Relaxed structures from a DFT study of these cases:
- bis(ethylbenzene)molybdenum adsorbed on a full inhibitor layer of ethanol (bound by EtOH → C2H5O* + ½ H2; 6.7 per nm²) on bare W(110)
- the reaction Mo(PhEt)2 → C16H19Mo* + H* (by C-H scission; Mo(PhEt)2 = bis(ethylbenzene)molybdenum) at a full inhibitor layer of ethanol (bound by EtOH → C2H5O* + ½ H2; 6.7 per nm²) on bare W(110)
- the reaction [C2H5O]* + Mo(PhEt)2 → [C2H5O]Mo(PhEt)* + PhEt (Mo(PhEt)2 = bis(ethylbenzene)molybdenum) at a full inhibitor layer of ethanol (bound by EtOH → C2H5O* + ½ H2; 6.7 per nm²) on bare W(110)
- bis(ethylbenzene)molybdenum adsorbed on a full inhibitor layer of ethanol (bound by EtOH → C2H5O* + ½ H2; 6.7 per nm²), less one molecule per cell, on bare W(110)
- the reaction Mo(PhEt)2 → C16H19Mo* + H* (by C-H scission; Mo(PhEt)2 = bis(ethylbenzene)molybdenum) at a full inhibitor layer of ethanol (bound by EtOH → C2H5O* + ½ H2; 6.7 per nm²), less one molecule per cell, on bare W(110)
- the reaction [C2H5O]* + Mo(PhEt)2 → [C2H5O]Mo(PhEt)* + PhEt (Mo(PhEt)2 = bis(ethylbenzene)molybdenum) at a full inhibitor layer of ethanol (bound by EtOH → C2H5O* + ½ H2; 6.7 per nm²), less one molecule per cell, on bare W(110)

They can include metastable forms and reference structures, such as a clean host or a free molecule. Learned potentials proposed many of the starting structures, and made any amorphous part.

A slab (C18H45O9W84), relaxed in r2SCAN+rVV10 with the first 42 atoms held:
156
Lattice="12.9382 0 0 -5.9863 11.47 0 0 0 25" pbc="T T F"
W 3.862 0.273 6
W 11.586 0.819 6
W 6.373 1.365 6
W 1.159 1.912 6
W 8.883 2.458 6
W 3.669 3.004 6
W -1.545 3.55 6
W 6.179 4.096 6
W 0.965 4.643 6
W 8.69 5.189 6
W 3.476 5.735 6
W -1.738 6.281 6
W 5.986 6.827 6
W 0.772 7.374 6
W 8.497 7.92 6
W 3.283 8.466 6
W -1.931 9.012 6
W 5.793 9.558 6
W 0.579 10.104 6
W -4.635 10.651 6
W 3.09 11.197 6
W 0 0 8.235
W 7.724 0.546 8.235
W 2.51 1.092 8.235
W 10.235 1.639 8.235
W 5.021 2.185 8.235
W -0.193 2.731 8.235
W 7.531 3.277 8.235
W 2.317 3.823 8.235
W 10.042 4.37 8.235
W 4.828 4.916 8.235
W -0.386 5.462 8.235
W 7.338 6.008 8.235
W 2.124 6.554 8.235
W -3.09 7.101 8.235
W 4.635 7.647 8.235
W -0.579 8.193 8.235
W 7.145 8.739 8.235
W 1.931 9.285 8.235
W -3.283 9.832 8.235
W 4.441 10.378 8.235
W -0.772 10.924 8.235
W 3.852 0.249 10.494
W 11.582 0.812 10.506
W 6.38 1.377 10.461
W 1.155 1.898 10.493
W 8.888 2.449 10.458
W 3.68 2.994 10.477
W -1.546 3.531 10.478
W 6.192 4.105 10.472
W 0.947 4.622 10.469
W 8.694 5.193 10.475
W 3.485 5.75 10.46
W -1.728 6.286 10.465
W 5.978 6.828 10.479
W 0.757 7.37 10.47
W 8.498 7.915 10.457
W 3.287 8.486 10.474
W -1.943 8.997 10.481
W 5.772 9.545 10.504
W 0.572 10.087 10.461
W -4.64 10.654 10.48
W 3.089 11.184 10.489
W 7.667 0.576 12.542
W 10.051 4.354 12.534
W 2.072 6.511 12.55
W 0.059 0.012 12.633
W 5.09 2.286 12.619
W 2.383 3.874 12.579
W 7.388 6.053 12.624
W 7.058 8.663 12.593
W -0.838 10.932 12.614
W 2.471 0.956 12.731
W 10.271 1.649 12.694
W 7.493 3.28 12.697
W 4.741 4.875 12.688
W -0.362 5.462 12.693
W -3.116 7.1 12.687
W 4.568 7.59 12.724
W -0.558 8.157 12.658
W 1.901 9.308 12.692
W -3.288 9.783 12.676
W -0.27 2.69 12.751
W 4.309 10.316 12.774
O 1.745 2.556 14.047
O 6.263 10.106 14.03
O 4.341 0.988 14.086
O 10.068 0.323 14.337
O 7.298 4.713 14.286
O 4.764 6.233 14.342
O 0.589 8.894 14.338
O -0.403 4.121 14.356
O -3.36 8.417 14.366
H 8.032 0.369 14.828
H 10.567 4.249 14.973
H 9.01 5.381 15.21
H 2.933 5.85 15.207
C 9.036 0.254 15.307
H 1.769 7.535 15.335
H -1.601 8.967 15.288
C 1.968 2.805 15.446
C -1.385 3.944 15.366
C 6.698 9.803 15.376
H -5.182 10.059 15.401
C 4.679 0.724 15.469
H 6.466 1.919 15.514
C 8.043 4.928 15.479
C 3.975 6.053 15.51
H 0.038 7.302 15.518
C 0.822 8.063 15.478
C -2.528 8.433 15.524
H 6.604 8.718 15.497
H -0.773 11.236 15.497
H 3.05 2.81 15.594
H -1.469 2.875 15.587
H 1.59 3.807 15.656
H 3.048 10.713 15.727
H -2.272 7.393 15.759
H 3.784 8.16 15.843
H 9.211 2.294 15.892
H 8.228 3.957 15.946
H 7.088 6.784 15.921
H 3.739 0.599 16.011
H 1.559 0.76 15.979
H 5.029 2.785 16.039
H 4.335 5.151 16.02
C 5.531 1.816 16.07
H 11.89 0.13 16.22
H 0.201 1.854 16.219
C 1.284 1.767 16.301
C 9.203 1.312 16.368
H -0.97 5.795 16.384
C 7.312 5.844 16.428
C 4.062 7.265 16.41
C 5.926 10.535 16.438
H -3.416 10.128 16.534
H 4.903 10.17 16.515
C -1.061 4.733 16.613
C -3.208 9.072 16.716
H 1.645 9.619 16.735
H 6.376 5.398 16.767
H 5.072 7.402 16.796
C 0.842 8.881 16.751
H 10.137 1.182 16.916
H -0.104 9.408 16.893
H -4.146 8.567 16.954
H 8.375 1.271 17.078
H 5.757 1.567 17.111
H -0.125 4.394 17.063
H 1.568 1.897 17.348
H -1.86 4.606 17.349
H 7.938 6.051 17.3
H 3.379 7.162 17.257
H 6.421 10.378 17.401
H 0.999 8.225 17.612
H -2.552 9.001 17.588
